Relaxed structures: K2YO6I

In K2YO6I, every I atom was replaced by Cl or Br. Each began in the structure of K2YO6I, and the atoms and the lattice relaxed within its symmetry.

K2YO6I (Fm-3m), relaxed in r2SCAN (our DFT code):
{"group": "Fm-3m", "cell": {"a": 8.226}, "sites": [["I", "4b", 0, 0, 0.5], ["K", "8c", 0.25, 0.25, 0.25], ["O", "24e", 0, 0, 0.2717], ["Y", "4a", 0, 0, 0]]}

K2YO6I (Fm-3m), relaxed in BLYP (our DFT code):
{"group": "Fm-3m", "cell": {"a": 8.4}, "sites": [["I", "4b", 0, 0, 0.5], ["K", "8c", 0.25, 0.25, 0.25], ["O", "24e", 0, 0, 0.2705], ["Y", "4a", 0, 0, 0]]}

K2YO6I (Fm-3m), relaxed in r2SCAN+D3(BJ)-ATM (our DFT code):
{"group": "Fm-3m", "cell": {"a": 8.207}, "sites": [["I", "4b", 0, 0, 0.5], ["K", "8c", 0.25, 0.25, 0.25], ["O", "24e", 0, 0, 0.2715], ["Y", "4a", 0, 0, 0]]}

K2YO6I (Fm-3m), relaxed in SCAN+rVV10 (VASP):
{"group": "Fm-3m", "cell": {"a": 8.199}, "sites": [["I", "4b", 0, 0, 0.5], ["K", "8c", 0.25, 0.25, 0.25], ["O", "24e", 0, 0, 0.2711], ["Y", "4a", 0, 0, 0]]}

K2YO6I (Fm-3m), relaxed in vdW-DF-cx (SIESTA):
{"group": "Fm-3m", "cell": {"a": 8.304}, "sites": [["I", "4b", 0, 0, 0.5], ["K", "8c", 0.25, 0.25, 0.25], ["O", "24e", 0, 0, 0.2659], ["Y", "4a", 0, 0, 0]]}

K2YO6Cl (Fm-3m), relaxed in PBEsol (VASP):
{"group": "Fm-3m", "cell": {"a": 7.81}, "sites": [["Cl", "4b", 0, 0, 0.5], ["K", "8c", 0.25, 0.25, 0.25], ["O", "24e", 0, 0, 0.2843], ["Y", "4a", 0, 0, 0]]}

K2YO6Cl (Fm-3m), relaxed in r2SCAN+D3(BJ)-ATM (our DFT code):
{"group": "Fm-3m", "cell": {"a": 7.818}, "sites": [["Cl", "4b", 0, 0, 0.5], ["K", "8c", 0.25, 0.25, 0.25], ["O", "24e", 0, 0, 0.2852], ["Y", "4a", 0, 0, 0]]}

K2YO6Cl (Fm-3m), relaxed in SCAN+rVV10 (VASP):
{"group": "Fm-3m", "cell": {"a": 7.805}, "sites": [["Cl", "4b", 0, 0, 0.5], ["K", "8c", 0.25, 0.25, 0.25], ["O", "24e", 0, 0, 0.2852], ["Y", "4a", 0, 0, 0]]}

K2YO6Cl (Fm-3m), relaxed in vdW-DF-cx (SIESTA):
{"group": "Fm-3m", "cell": {"a": 7.872}, "sites": [["Cl", "4b", 0, 0, 0.5], ["K", "8c", 0.25, 0.25, 0.25], ["O", "24e", 0, 0, 0.2818], ["Y", "4a", 0, 0, 0]]}

K2YO6Br (Fm-3m), relaxed in PBEsol (VASP):
{"group": "Fm-3m", "cell": {"a": 8.021}, "sites": [["Br", "4b", 0, 0, 0.5], ["K", "8c", 0.25, 0.25, 0.25], ["O", "24e", 0, 0, 0.2758], ["Y", "4a", 0, 0, 0]]}

K2YO6Br (Fm-3m), relaxed in BLYP (our DFT code):
{"group": "Fm-3m", "cell": {"a": 8.23}, "sites": [["Br", "4b", 0, 0, 0.5], ["K", "8c", 0.25, 0.25, 0.25], ["O", "24e", 0, 0, 0.2753], ["Y", "4a", 0, 0, 0]]}

K2YO6Br (Fm-3m), relaxed in r2SCAN+D3(BJ)-ATM (our DFT code):
{"group": "Fm-3m", "cell": {"a": 8.014}, "sites": [["Br", "4b", 0, 0, 0.5], ["K", "8c", 0.25, 0.25, 0.25], ["O", "24e", 0, 0, 0.2774], ["Y", "4a", 0, 0, 0]]}

K2YO6Br (Fm-3m), relaxed in SCAN+rVV10 (VASP):
{"group": "Fm-3m", "cell": {"a": 8.016}, "sites": [["Br", "4b", 0, 0, 0.5], ["K", "8c", 0.25, 0.25, 0.25], ["O", "24e", 0, 0, 0.2766], ["Y", "4a", 0, 0, 0]]}

K2YO6Br (Fm-3m), relaxed in vdW-DF-cx (SIESTA):
{"group": "Fm-3m", "cell": {"a": 8.08}, "sites": [["Br", "4b", 0, 0, 0.5], ["K", "8c", 0.25, 0.25, 0.25], ["O", "24e", 0, 0, 0.2734], ["Y", "4a", 0, 0, 0]]}

K2YO6Br (Fm-3m), held on the lattice of K2YO6I, relaxed in r2SCAN (our DFT code):
{"group": "Fm-3m", "cell": {"a": 8.226}, "sites": [["Br", "4b", 0, 0, 0.5], ["K", "8c", 0.25, 0.25, 0.25], ["O", "24e", 0, 0, 0.2789], ["Y", "4a", 0, 0, 0]]}

K2YO6Br (Fm-3m), held on the lattice of K2YO6I, relaxed in PBEsol (VASP):
{"group": "Fm-3m", "cell": {"a": 8.212}, "sites": [["Br", "4b", 0, 0, 0.5], ["K", "8c", 0.25, 0.25, 0.25], ["O", "24e", 0, 0, 0.2771], ["Y", "4a", 0, 0, 0]]}

K2YO6Br (Fm-3m), held on the lattice of K2YO6I, relaxed in r2SCAN+D3(BJ)-ATM (our DFT code):
{"group": "Fm-3m", "cell": {"a": 8.207}, "sites": [["Br", "4b", 0, 0, 0.5], ["K", "8c", 0.25, 0.25, 0.25], ["O", "24e", 0, 0, 0.2787], ["Y", "4a", 0, 0, 0]]}

K2YO6Br (Fm-3m), held on the lattice of K2YO6I, relaxed in SCAN+rVV10 (VASP):
{"group": "Fm-3m", "cell": {"a": 8.199}, "sites": [["Br", "4b", 0, 0, 0.5], ["K", "8c", 0.25, 0.25, 0.25], ["O", "24e", 0, 0, 0.2779], ["Y", "4a", 0, 0, 0]]}

K2YO6Br (Fm-3m), held on the lattice of K2YO6I, relaxed in vdW-DF-cx (SIESTA):
{"group": "Fm-3m", "cell": {"a": 8.304}, "sites": [["Br", "4b", 0, 0, 0.5], ["K", "8c", 0.25, 0.25, 0.25], ["O", "24e", 0, 0, 0.2731], ["Y", "4a", 0, 0, 0]]}
